Relaxed crystal structures

LaNb8O14 (Pbam), relaxed in r2SCAN:
{"group": "Pbam", "cell": {"a": 9.158, "b": 10.304, "c": 5.978}, "sites": [["La", "2a", 0, 0, 0], ["Nb", "4g", 0.1199, 0.3359, 0], ["Nb", "4h", 0.1149, 0.8355, 0.5], ["Nb", "8i", 0.1258, 0.5765, 0.2307], ["O", "2b", 0, 0, 0.5], ["O", "2d", 0, 0.5, 0.5], ["O", "4g", 0.2286, 0.147, 0], ["O", "4h", 0.2339, 0.6804, 0.5], ["O", "8i", 0.0042, 0.7537, 0.2446], ["O", "8i", 0.2334, 0.9168, 0.2408]]}

Hf2Zn3Al (Pmm2), relaxed in r2SCAN:
{"group": "Pmm2", "cell": {"a": 3.14, "b": 4.295, "c": 7.426}, "sites": [["Hf", "1a", 0, 0, 0], ["Hf", "1b", 0, 0.5, 0.4973], ["Zn", "1c", 0.5, 0, 0.3313], ["Zn", "1c", 0.5, 0, 0.6623], ["Zn", "1d", 0.5, 0.5, 0.1678], ["Al", "1d", 0.5, 0.5, 0.8319]]}

Hf2Zn3Al (R-3m), relaxed in r2SCAN:
{"group": "R-3m", "cell": {"a": 5.143, "c": 12.827}, "sites": [["Hf", "6c", 0, 0, 0.3731], ["Zn", "9d", 0.5, 0, 0.5], ["Al", "3a", 0, 0, 0]]}

CaCuAs2 (Pnma), relaxed in r2SCAN:
{"group": "Pnma", "cell": {"a": 20.499, "b": 3.886, "c": 4.003}, "sites": [["Ca", "4c", 0.12, 0.25, 0.2147], ["Cu", "4c", 0.2509, 0.25, 0.7178], ["As", "4c", 0.0036, 0.25, 0.6981], ["As", "4c", 0.3207, 0.25, 0.2181]]}

Ho2Hg3Pb3 (Pmmm), relaxed in r2SCAN:
{"group": "Pmmm", "cell": {"a": 4.554, "b": 4.925, "c": 9.089}, "sites": [["Ho", "2q", 0, 0, 0.2471], ["Hg", "1e", 0, 0.5, 0], ["Hg", "2t", 0.5, 0.5, 0.2406], ["Pb", "1b", 0.5, 0, 0], ["Pb", "1d", 0.5, 0, 0.5], ["Pb", "1g", 0, 0.5, 0.5]]}

TaCo2B3 (Pnma), relaxed in r2SCAN:
{"group": "Pnma", "cell": {"a": 5.345, "b": 3.242, "c": 12.245}, "sites": [["Ta", "4c", 0.0415, 0.25, 0.1846], ["Co", "4c", 0.0161, 0.25, 0.4108], ["Co", "4c", 0.1493, 0.25, 0.9658], ["B", "4c", 0.1258, 0.25, 0.6896], ["B", "4c", 0.2634, 0.25, 0.5544], ["B", "4c", 0.2979, 0.25, 0.815]]}
